Relaxed structures from a DFT study of gaseous AlBr3(CO); name: tribromo(carbonyl)aluminium

They can include metastable forms and fragments. An ion may have rearranged or come apart. Learned potentials proposed many of the starting structures.

The neutral form of AlBr3(CO) (1 Al, 3 Br, 1 C and 1 O atoms, singlet), relaxed in ωB97X-D3(BJ):
6
pbc="F F F"
Al 0.704 -0.103 -0.303
Br 0.773 -2.337 -0.103
Br 0.288 0.774 -2.326
Br 1.84 1.137 1.183
C -1.294 0.191 0.555
O -2.31 0.339 0.994

The cation of AlBr3(CO) (1 Al, 3 Br, 1 C and 1 O atoms, charge +1, doublet), relaxed in ωB97X-D3(BJ):
6
pbc="F F F"
Al 0.518 0.02 -0.454
Br 1.125 -2.069 0.296
Br 0.303 0.851 -2.455
Br 1.913 0.558 1.294
C -1.423 0.254 0.44
O -2.436 0.386 0.879

The anion of AlBr3(CO) (1 Al, 3 Br, 1 C and 1 O atoms, charge -1, doublet), relaxed in ωB97X-D3(BJ):
6
pbc="F F F"
Al 0.437 -0.039 -0.134
Br 1.153 -2.235 -0.137
Br 0.75 0.95 -2.198
Br 1.6 1.152 1.484
C -1.566 -0.124 0.114
O -2.375 0.295 0.871

The neutral form of AlBr2(CO) (1 Al, 2 Br, 1 C and 1 O atoms, doublet), relaxed in ωB97X-D3(BJ):
5
pbc="F F F"
Al 0.079 0.22 -0.537
Br 0.909 -1.151 -2.075
Br -0.105 2.424 -0.738
C -0.264 -0.513 1.175
O -0.62 -0.98 2.175

The cation of AlBr2(CO) (1 Al, 2 Br, 1 C and 1 O atoms, charge +1, singlet), relaxed in ωB97X-D3(BJ):
5
pbc="F F F"
Al -0.106 0.393 0.745
Br -1.123 -1.026 2.021
Br 0.754 2.361 0.492
C 0.167 -0.607 -1.142
O 0.308 -1.121 -2.117

The anion of AlBr2(CO) (1 Al, 2 Br, 1 C and 1 O atoms, charge -1, singlet), relaxed in ωB97X-D3(BJ):
5
pbc="F F F"
Al -1.682 1.147 -0.967
Br -0.409 -0.668 -2.027
Br 0.175 2.136 0.303
C 0.401 -1.24 1.402
O 1.515 -1.375 1.288
